Relaxed structures: KTaO3/Ba0.5Pb0.5Sn0.25Ti0.75O3 on Ba0.5Pb0.5Sn0.25Ti0.75O3(001)

Each layer is strained to the substrate's lattice, and an alloy is one ordered cell. In a superlattice, the layers' middles were held while the interfaces relaxed.

Bulk KTaO3, strained in its (001) plane, started from a⁻a⁻c⁻ tilts (KTaO3), relaxed in r2SCAN:
{"group": "P4/mmm", "cell": {"a": 3.999, "c": 3.987}, "sites": [["K", "1b", 0, 0, 0.5], ["O", "1d", 0.5, 0.5, 0.5], ["O", "2f", 0, 0.5, 0], ["Ta", "1c", 0.5, 0.5, 0]]}

Bulk Ba0.5Pb0.5Sn0.25Ti0.75O3, strained in its (001) plane, started from a⁻a⁻c⁻ tilts (Ba0.5Pb0.5Sn0.25Ti0.75O3), relaxed in r2SCAN:
{"group": "P2/m", "cell": {"a": 5.655, "b": 5.655, "c": 8.004, "beta": 90.0}, "sites": [["Ba", "2m", 0.4999, 0, 0.2526], ["O", "2m", 0.0001, 0, 0.7424], ["O", "2n", 0.4996, 0.5, 0.7467], ["O", "4o", 0.2478, 0.2522, 0.5], ["O", "4o", 0.2558, 0.2568, 0], ["Pb", "2n", 0.0009, 0.5, 0.7415], ["Sn", "1a", 0, 0, 0], ["Ti", "1c", 0, 0, 0.5], ["Ti", "1e", 0.5, 0.5, 0], ["Ti", "1h", 0.5, 0.5, 0.5]]}

A superlattice of the two layers (5 Ba, 13 K, 72 O, 6 Pb, 3 Sn, 13 Ta and 8 Ti atoms), relaxed in r2SCAN:
120
Lattice="5.655 0 0 0 5.655 0 0.001 0.0007 47.9291" pbc="T T T"
O 1.454 1.433 0.046
O 1.454 4.222 0.047
O 4.223 1.449 0.071
O 4.223 4.206 0.071
Ba 2.79 0 2.041
O 0.012 0 2.07
O 2.913 2.828 2.052
Pb 5.422 2.827 2.109
Ti 5.558 0 3.999
O 1.462 1.425 4.025
O 4.311 1.418 4.009
Ti 2.656 2.828 4.024
O 1.462 4.23 4.025
O 4.311 4.237 4.009
Ba 2.787 0 5.996
O 5.648 0 5.951
O 2.933 2.828 5.988
Pb 5.437 2.828 5.967
Sn 0 0 8.005
O 1.447 1.452 8.005
O 4.209 1.452 8.004
Ti 2.828 2.828 8.005
O 1.447 4.203 8.005
O 4.209 4.203 8.004
Ba 2.829 0 10.027
O 2.826 2.828 10.032
O 0.001 0 10.067
Pb 0.006 2.828 10.074
Ti 0.001 0 12.007
O 1.402 1.427 12.007
O 4.254 1.426 12.007
Ti 2.828 2.828 12.007
O 1.402 4.229 12.007
O 4.254 4.229 12.007
O 0 0 13.947
Pb 5.65 2.828 13.94
Ba 2.827 0 13.987
O 2.831 2.828 13.982
Sn 5.651 0.001 16.023
O 1.47 1.441 15.994
O 4.224 1.462 16.015
Ti 2.781 2.828 15.987
O 1.47 4.214 15.994
O 4.224 4.194 16.015
O 0.007 0.001 18.082
Ba 2.785 0.001 18.067
O 2.92 2.828 18.054
Pb 5.378 2.828 18.052
Ti 5.557 0.001 20.044
O 1.446 1.437 20.031
O 4.333 1.428 20.025
Ti 2.628 2.828 20.013
O 1.447 4.22 20.031
O 4.333 4.228 20.025
Pb 5.416 2.828 21.809
O 0.002 0.001 22.02
K 2.777 0.001 21.964
O 2.928 2.828 22.019
Ta 5.592 0.001 23.992
O 1.431 1.413 23.995
O 4.267 1.422 23.999
Ta 2.746 2.828 23.991
O 1.431 4.244 23.995
O 4.267 4.234 23.999
O 0.007 0.001 25.995
K 2.818 0.001 26
O 2.833 2.828 25.992
K 5.638 2.828 26
Ta 0.012 0.001 27.988
O 1.409 1.415 27.989
O 4.236 1.414 27.989
Ta 2.839 2.828 27.988
O 1.409 4.241 27.989
O 4.236 4.243 27.989
K 2.831 0.001 29.985
O 5.655 0.001 29.985
K 0.003 2.828 29.985
O 2.827 2.828 29.984
Ta 0.001 0.001 31.981
O 1.415 1.414 31.981
O 4.242 1.414 31.981
Ta 2.829 2.828 31.981
O 1.415 4.242 31.981
O 4.242 4.242 31.981
O 0.001 0.001 33.974
K 2.829 0.001 33.974
K 0.001 2.828 33.974
O 2.829 2.828 33.974
Ta 0.001 0.001 35.968
O 1.415 1.414 35.968
O 4.242 1.414 35.968
Ta 2.829 2.828 35.968
O 1.415 4.242 35.968
O 4.242 4.242 35.968
O 0.001 0.001 37.961
K 2.829 0.001 37.961
K 0.001 2.828 37.961
O 2.829 2.828 37.961
O 1.417 1.416 39.947
O 4.242 1.416 39.947
Ta 2.828 2.828 39.937
O 1.417 4.241 39.947
O 4.242 4.241 39.947
Ta 0 0.001 39.956
O 0.003 0.001 41.932
K 2.829 0.001 41.932
K 0.002 2.828 41.933
O 2.828 2.828 41.933
Ta 0.002 0.001 43.941
O 1.42 1.419 43.919
O 4.238 1.419 43.916
Ta 2.83 2.828 43.895
O 1.42 4.237 43.919
O 4.238 4.238 43.916
K 2.832 0.001 45.905
O 5.654 0.001 45.874
O 2.835 2.828 45.927
K 5.647 2.828 45.921
Sn 5.651 0.001 47.907
Ta 2.801 2.828 47.87
